Relaxed point defects in CsTeVO6 (Ima2)

Each is one defect in a periodic cell, named by the atoms that it adds and removes. Nearby atoms may have rearranged, and its site needn't be the most stable one. Unless it was free, the lattice is the bulk crystal's, which may come from another functional.

One O vacancy (Cs8O47Te8V8), relaxed in r2SCAN:
71
Lattice="-7.1157 0 -7.3023 7.1157 0 -7.3023 21.3471 -9.8858 0" pbc="T T T"
O 18.202 -8.592 -13.2
O 3.153 -1.285 -13.214
O 13.782 -6.188 -12.302
O 7.533 -3.662 -12.231
Cs 16.047 -8.699 -11.015
Te 10.706 -5 -10.999
O 12.452 -4.167 -10.999
Cs 5.268 -1.171 -11.025
O 19.555 -8.054 -10.888
O 8.897 -5.682 -10.889
Te 7.105 -4.935 -10.888
Te 14.236 -4.938 -10.918
O 5.336 -4.148 -10.864
O 1.874 -1.853 -10.863
O 11.112 -6.167 -9.571
O 10.309 -3.678 -9.563
O 13.754 -6.147 -9.547
V 12.46 -7.545 -9.352
V 19.54 -7.517 -9.36
O 7.604 -3.725 -9.44
V 9.045 -2.538 -9.277
V 1.808 -2.38 -9.338
O 20.893 -8.65 -8.677
O 13.808 -8.557 -8.688
O 0.424 -1.264 -8.669
O 18.224 -8.628 -8.636
O 3.08 -1.257 -8.605
Cs 15.982 -6.094 -7.397
O -1.816 -0.768 -7.351
O 23.109 -9.111 -7.297
Cs 8.911 -6.082 -7.308
Cs 5.262 -3.807 -7.292
Cs 12.527 -3.758 -7.262
O 8.675 -2.871 -7.292
Te -7.086 -0.009 -7.297
Te -0.017 -0.015 -7.316
Te 24.885 -9.872 -7.248
Te 17.769 -9.837 -7.222
O 12.45 -6.763 -7.239
O 19.595 -6.808 -7.239
O 1.766 -3.108 -7.184
O 5.258 -0.783 -7.206
O 16.07 -8.986 -7.08
O 13.739 -8.649 -5.94
O 20.932 -8.648 -5.92
O 0.378 -1.27 -5.916
O 18.336 -8.673 -5.826
O 2.995 -1.195 -5.827
V 12.464 -7.306 -5.713
V 19.632 -7.337 -5.709
V 1.741 -2.542 -5.669
V 8.805 -2.477 -5.662
O 7.654 -1.181 -5.616
O 18.203 -6.197 -5.082
O 11.127 -6.175 -5.007
O 13.786 -6.167 -4.989
O 7.574 -3.729 -5.013
O 10.235 -3.692 -5.018
O 3.088 -3.66 -4.941
Cs 15.977 -8.68 -3.693
Te 10.665 -4.925 -3.652
O 19.581 -8.043 -3.592
O 8.893 -5.725 -3.607
Cs 5.303 -1.176 -3.647
O 1.632 -1.815 -3.406
O 11.14 -6.183 -2.269
O 7.551 -3.665 -2.263
O 13.79 -6.202 -2.234
O 10.196 -3.732 -2.215
O 18.235 -8.651 -1.357
O 2.912 -1.127 -1.319
